Relaxed surfaces of Ag2O3 (Fdd2)

Miller indices refer to the conventional cell with roughly a = 12.9 Å, b = 10.5 Å, c = 3.7 Å. A slab's termination, or an adsorbate's site, needn't be the most stable one. Unless it was free, the lattice is the bulk crystal's, which may come from another functional.

A (100) slab (8 Ag and 12 O atoms), relaxed in r2SCAN with the first 8 atoms held:
20
Lattice="3.6954 0 0 -1.8477 5.2472 0 0 0 26.8391" pbc="T T F"
O 1.531 2.624 11.025
Ag -0.921 4.014 11.625
O 2.332 0.181 12.087
O -0.44 2.805 13.188
Ag 1.851 1.39 13.651
O 0.607 0 14.25
Ag 0.003 3.857 14.85
O 1.408 2.442 15.312
O 0.822 4.645 7.501
Ag 0.937 0.533 7.666
O -0.328 2.096 8.643
Ag 1.013 3.519 9.137
O -1.414 4.968 9.909
Ag 2.834 1.193 10.406
O 0.553 5.087 16.345
Ag 0.985 1.137 16.883
O -0.224 2.678 17.625
Ag 1.21 4.022 18.122
O 0.796 0.067 18.504
O 2.591 2.502 18.647

A (310) slab (24 Ag and 36 O atoms), relaxed in r2SCAN:
60
Lattice="3.6954 0 0 0 17.0121 0 0 0 26.5123" pbc="T T F"
O 2.079 8.536 7.67
Ag 0.267 7.342 7.789
O 2.138 6.202 8.117
O 1.41 14.045 8.085
O 2.366 16.847 8.086
O 2.306 11.319 8.203
O 1.606 2.466 8.439
Ag 0.222 1.074 8.45
Ag 2.766 15.12 9.009
Ag 0.953 12.404 9.13
Ag 2.719 9.686 9.21
O 0.692 4.752 10.044
Ag 1.861 6.332 10.104
Ag 1.932 3.21 10.239
O 3.203 7.904 10.176
O 3.295 13.506 10.171
O 0.381 10.792 10.269
O 0.352 16.094 10.319
O 3.297 1.769 10.394
Ag 2.726 0.164 11.414
Ag 0.823 14.479 11.465
O 1.341 6.659 12.016
Ag 3.645 8.197 12.114
O 2.39 9.712 12.115
O 2.321 3.843 12.17
Ag 3.606 11.247 12.181
O 1.306 12.738 12.373
O 1.455 1.196 12.472
O 2.241 15.537 12.483
Ag 0.883 4.96 13.062
Ag 2.73 2.305 13.451
O 3.302 6.069 14.041
O 0.393 8.74 14.03
O 3.153 11.539 14.14
O 0.473 3.422 14.343
Ag 1.759 13.03 14.331
O 0.543 14.565 14.397
Ag 1.797 16.08 14.398
O 3.189 0.606 14.497
Ag 2.671 9.798 15.048
Ag 0.878 7.101 15.098
O 1.449 5.496 16.118
O 2.199 8.183 16.193
O 2.228 13.485 16.244
Ag 0.084 4.055 16.274
O 1.448 10.771 16.341
O 1.356 16.373 16.336
Ag 0.013 0.933 16.408
O 2.54 2.513 16.469
Ag 0.871 14.591 17.303
Ag 2.8 11.873 17.383
Ag 0.918 9.157 17.504
O 3.454 4.799 18.074
Ag 2.07 6.191 18.062
O 0.458 12.958 18.31
O 0.29 1.063 18.396
O 0.518 7.43 18.427
O 3.258 10.232 18.428
Ag 2.114 16.935 18.724
O 0.232 15.741 18.842

A (111) slab (16 Ag and 24 O atoms), relaxed in r2SCAN with the first 17 atoms held:
40
Lattice="5.5631 0 0 0.6137 6.6819 0 0 0 27.5287" pbc="T T F"
O 0.739 1.601 11.406
Ag 2.41 5.562 11.408
O 3.732 2.64 11.629
Ag 4.578 0.836 11.936
Ag 5.032 4.164 11.986
O 0.609 5.785 12.354
O 2.776 0.167 12.641
Ag 1.637 1.753 13.14
O 0.337 3.249 13.599
O 2.907 4.26 13.93
O 5.074 0.691 14.771
Ag 1.182 4.653 14.773
O 2.505 1.731 14.994
Ag 3.964 6.609 15.301
Ag 3.805 3.254 15.351
O 4.944 4.876 15.719
O 2.163 5.94 16.006
O 5.237 5.982 7.266
O 1.969 2.461 8.057
Ag 3.584 6.398 8.147
O 4.989 3.479 8.341
Ag 0.239 1.732 8.61
Ag 0.656 4.992 8.635
O 1.77 6.632 8.988
O 4.017 1.058 9.329
Ag 2.882 2.654 9.765
O 1.579 4.136 10.239
O 4.128 5.171 10.559
Ag 0.408 0.851 16.509
O 4.66 2.333 16.969
O 1.659 3.353 17.325
O 4.389 6.343 17.966
Ag 5.5 3.729 18.162
O 1.254 0.811 18.391
Ag 2.691 5.641 18.631
Ag 2.588 2.326 18.722
O 3.703 3.96 19.11
O 0.923 5.016 19.395
Ag 5.34 6.646 19.671
O 3.579 1.411 20.154

A (011) slab (24 Ag and 36 O atoms), relaxed in r2SCAN with the first 28 atoms held:
60
Lattice="5.5631 0 0 0 12.9013 0 0 0 24.8007" pbc="T T F"
O 0.609 7.512 10.509
O 3.39 8.614 10.509
O 3.732 4.287 10.629
Ag 5.032 5.851 10.577
Ag 2.251 10.276 10.577
O 0.951 11.839 10.629
O 3.52 0 10.686
O 0.739 3.225 10.686
Ag 1.796 0.6 11.397
Ag 4.578 2.626 11.397
O 5.558 1.062 12.252
O 2.776 2.163 12.252
Ag 1.637 3.825 12.32
Ag 4.419 12.302 12.32
O 0.337 5.389 12.372
O 2.907 6.451 12.428
O 0.125 9.676 12.428
O 3.119 10.738 12.372
Ag 1.182 7.05 13.139
Ag 3.964 9.076 13.139
O 4.944 7.512 13.995
O 2.163 8.614 13.995
O 2.505 4.287 14.115
Ag 3.805 5.851 14.063
Ag 1.023 10.276 14.063
O 5.286 11.839 14.115
O 2.293 0 14.171
O 5.074 3.225 14.171
O 1.803 3.227 7.305
O 4.584 12.9 7.305
Ag 2.921 0.574 8.08
Ag 0.139 2.651 8.08
O 1.122 1.013 8.875
O 3.904 2.212 8.875
Ag 2.789 3.884 8.864
Ag 0.008 12.243 8.864
O 1.573 5.414 8.952
O 4.124 6.417 8.954
O 1.343 9.709 8.954
O 4.354 10.713 8.952
Ag 2.409 7.023 9.677
Ag 5.191 9.103 9.677
Ag 0.57 0.611 14.869
Ag 3.351 2.614 14.869
O 4.345 1.092 15.732
O 1.564 2.133 15.732
Ag 0.445 3.813 15.796
O 1.641 6.592 15.784
O 4.423 9.535 15.784
Ag 3.227 12.314 15.796
O 4.683 5.378 15.883
O 1.902 10.749 15.883
Ag 5.511 7.088 16.617
Ag 2.729 9.038 16.617
Ag 2.598 5.827 17.335
Ag 5.379 10.3 17.335
O 1.443 4.311 17.418
O 4.224 11.815 17.418
O 3.73 7.485 17.5
O 0.949 8.641 17.5
